Relaxed structures: F-43m InSb(110) on R-3m RbHoSe2(10-14)

4 cells of InSb(110) on 3 of RbHoSe2(10-14), with [1-10] along [20-2-1]; the film is strained by +0.2% and −4.0% in the plane and +1.9% along its normal. The learned potential PET-MAD placed the film on the substrate, for up to three pairs of terminations. DFT then relaxed up to 6 Å on each side of the interface, with the rest of the substrate held and the rest of the film rigid, and the same atoms of each slab alone.

The interface (18 Ho, 40 In, 18 Rb, 40 Sb and 36 Se atoms), relaxed in r2SCAN+rVV10:
152
Lattice="0 9.2543 0 -12.5285 0 0 0 0 53.76" pbc="T T F"
Rb -10.435 8.978 6.649
Rb -6.259 8.978 6.649
Rb -2.083 8.978 6.649
Se -12.527 2.468 6.66
Se -8.351 2.468 6.66
Se -4.175 2.468 6.66
Ho -10.442 4.283 7.147
Ho -6.266 4.283 7.147
Ho -2.09 4.283 7.147
Se -8.353 6.285 7.109
Se -4.177 6.285 7.109
Se 0 6.285 7.109
Se -10.441 4.351 9.907
Se -6.265 4.351 9.907
Se -2.089 4.351 9.907
Rb -8.352 1.654 9.976
Rb -4.176 1.654 9.976
Rb 0.001 1.654 9.976
Ho -8.354 6.362 9.993
Ho -4.178 6.362 9.993
Ho -0.002 6.362 9.993
Se -10.442 8.289 10.201
Se -6.266 8.289 10.201
Se -2.089 8.289 10.201
Se -8.352 6.275 12.903
Se -4.176 6.275 12.903
Se 0 6.275 12.903
Rb -10.441 3.6 13.124
Rb -6.264 3.6 13.124
Rb -2.088 3.6 13.124
Ho -10.441 8.228 13.124
Ho -6.264 8.228 13.124
Ho -2.088 8.228 13.124
Se -8.352 0.926 13.344
Se -4.176 0.926 13.344
Se 0 0.926 13.344
Se -10.441 8.159 15.99
Se -6.264 8.159 15.99
Se -2.088 8.159 15.99
Ho -8.352 0.858 16.21
Ho -4.176 0.858 16.21
Ho 0 0.858 16.21
Rb -8.352 5.485 16.21
Rb -4.176 5.485 16.21
Rb 0 5.485 16.21
Se -10.441 2.811 16.431
Se -6.264 2.811 16.431
Se -2.088 2.811 16.431
Se -12.51 0.797 19.071
Se -8.374 0.795 19.058
Se -4.169 0.794 19.083
Ho -6.266 2.701 19.266
Ho -2.083 2.709 19.31
Ho -10.439 2.76 19.324
Rb -6.237 7.399 19.263
Se -4.159 4.688 19.401
Rb -10.419 7.378 19.381
Rb -2.129 7.424 19.406
Se -8.358 4.7 19.494
Se -0.003 4.734 19.608
Se -6.222 2.639 22.073
Ho -4.249 4.645 22.122
Se -10.407 2.714 22.203
Se -2.138 2.679 22.157
Rb -12.436 0.011 22.338
Rb -8.375 0.007 22.302
Ho -8.229 4.62 22.305
Ho -0.018 4.552 22.434
Se -6.237 6.538 22.442
Se -2.205 6.506 22.767
Rb -4.256 0.042 23.055
Se -10.361 6.445 23.13
Sb -7.286 4.319 25.425
Sb -0.849 4.21 25.545
Sb -7.25 8.912 25.488
In -8.968 6.618 25.558
Sb -0.946 9.062 25.57
In -2.282 6.605 25.659
In -8.615 1.992 26.181
In -2.396 2.043 26.303
In -5.98 4.456 27.945
Sb -4.208 6.638 27.86
Sb -10.528 6.664 27.948
In -12.131 4.383 28.048
In -5.96 8.848 27.977
In -12.185 8.916 28.038
Sb -10.642 2.006 28.081
Sb -4.497 2.035 28.094
In -9.052 2.017 30.359
In -2.788 2.017 30.359
Sb -7.469 4.331 30.359
Sb -1.205 4.331 30.359
In -9.052 6.644 30.359
In -2.788 6.644 30.359
Sb -7.469 8.958 30.359
Sb -1.205 8.958 30.359
Sb -10.601 2.017 32.711
Sb -4.337 2.017 32.711
In -12.184 4.33 32.712
In -5.92 4.33 32.712
Sb -10.601 6.645 32.711
Sb -4.337 6.645 32.711
In -12.184 8.957 32.712
In -5.92 8.957 32.712
In -9.052 2.017 35.063
In -2.788 2.017 35.063
Sb -7.469 4.331 35.063
Sb -1.205 4.331 35.063
In -9.052 6.644 35.063
In -2.788 6.644 35.063
Sb -7.469 8.958 35.063
Sb -1.205 8.958 35.063
Sb -10.601 2.017 37.415
Sb -4.337 2.017 37.415
In -12.184 4.33 37.415
In -5.92 4.33 37.415
Sb -10.601 6.645 37.415
Sb -4.337 6.645 37.415
In -12.184 8.957 37.415
In -5.92 8.957 37.415
In -9.052 2.017 39.767
In -2.788 2.017 39.767
Sb -7.469 4.331 39.767
Sb -1.205 4.331 39.767
In -9.052 6.644 39.767
In -2.788 6.644 39.767
Sb -7.469 8.958 39.767
Sb -1.205 8.958 39.767
Sb -10.601 2.017 42.119
Sb -4.337 2.017 42.119
In -12.184 4.33 42.119
In -5.92 4.33 42.119
Sb -10.601 6.645 42.119
Sb -4.337 6.645 42.119
In -12.184 8.957 42.119
In -5.92 8.957 42.119
Sb -7.514 4.336 44.429
Sb -1.25 4.336 44.429
Sb -7.514 8.963 44.429
Sb -1.25 8.963 44.429
In -9.117 2.022 44.539
In -2.853 2.022 44.539
In -9.117 6.649 44.539
In -2.853 6.649 44.539
In -11.712 4.335 46.296
In -5.448 4.335 46.296
In -11.712 8.962 46.296
In -5.448 8.962 46.296
Sb -10.36 2.021 47.105
Sb -4.096 2.021 47.105
Sb -10.36 6.649 47.105
Sb -4.096 6.649 47.105

The strained slab of F-43m InSb(110) alone (40 In and 40 Sb atoms), relaxed in r2SCAN+rVV10:
80
Lattice="0 9.2543 0 -12.5285 0 0 0 0 35.84" pbc="T T F"
Sb -7.216 4.347 7.032
Sb -0.952 4.347 7.032
Sb -7.216 8.974 7.032
Sb -0.952 8.974 7.032
In -8.574 2.033 7.857
In -2.31 2.033 7.857
In -8.574 6.66 7.857
In -2.31 6.66 7.857
In -12.255 4.346 9.603
In -5.99 4.346 9.603
In -12.255 8.973 9.603
In -5.99 8.973 9.603
Sb -10.642 2.032 9.731
Sb -4.377 2.032 9.731
Sb -10.642 6.659 9.731
Sb -4.377 6.659 9.731
In -9.041 2.028 12.04
In -2.777 2.028 12.04
Sb -7.458 4.343 12.04
Sb -1.194 4.343 12.04
In -9.041 6.655 12.04
In -2.777 6.655 12.04
Sb -7.458 8.97 12.04
Sb -1.194 8.97 12.04
Sb -10.59 2.029 14.392
Sb -4.326 2.029 14.392
In -12.173 4.342 14.392
In -5.909 4.342 14.392
Sb -10.59 6.656 14.392
Sb -4.326 6.656 14.392
In -12.173 8.969 14.392
In -5.909 8.969 14.392
In -9.041 2.028 16.744
In -2.777 2.028 16.744
Sb -7.458 4.343 16.744
Sb -1.194 4.343 16.744
In -9.041 6.655 16.744
In -2.777 6.655 16.744
Sb -7.458 8.97 16.744
Sb -1.194 8.97 16.744
Sb -10.59 2.029 19.096
Sb -4.326 2.029 19.096
In -12.173 4.342 19.096
In -5.909 4.342 19.096
Sb -10.59 6.656 19.096
Sb -4.326 6.656 19.096
In -12.173 8.969 19.096
In -5.909 8.969 19.096
In -9.041 2.028 21.448
In -2.777 2.028 21.448
Sb -7.458 4.343 21.448
Sb -1.194 4.343 21.448
In -9.041 6.655 21.448
In -2.777 6.655 21.448
Sb -7.458 8.97 21.448
Sb -1.194 8.97 21.448
Sb -10.59 2.029 23.8
Sb -4.326 2.029 23.8
In -12.173 4.342 23.8
In -5.909 4.342 23.8
Sb -10.59 6.656 23.8
Sb -4.326 6.656 23.8
In -12.173 8.969 23.8
In -5.909 8.969 23.8
Sb -7.503 4.348 26.11
Sb -1.239 4.348 26.11
Sb -7.503 8.975 26.11
Sb -1.239 8.975 26.11
In -9.106 2.034 26.22
In -2.841 2.034 26.22
In -9.106 6.661 26.22
In -2.841 6.661 26.22
In -11.701 4.347 27.977
In -5.436 4.347 27.977
In -11.701 8.974 27.977
In -5.436 8.974 27.977
Sb -10.348 2.033 28.786
Sb -4.084 2.033 28.786
Sb -10.348 6.66 28.786
Sb -4.084 6.66 28.786
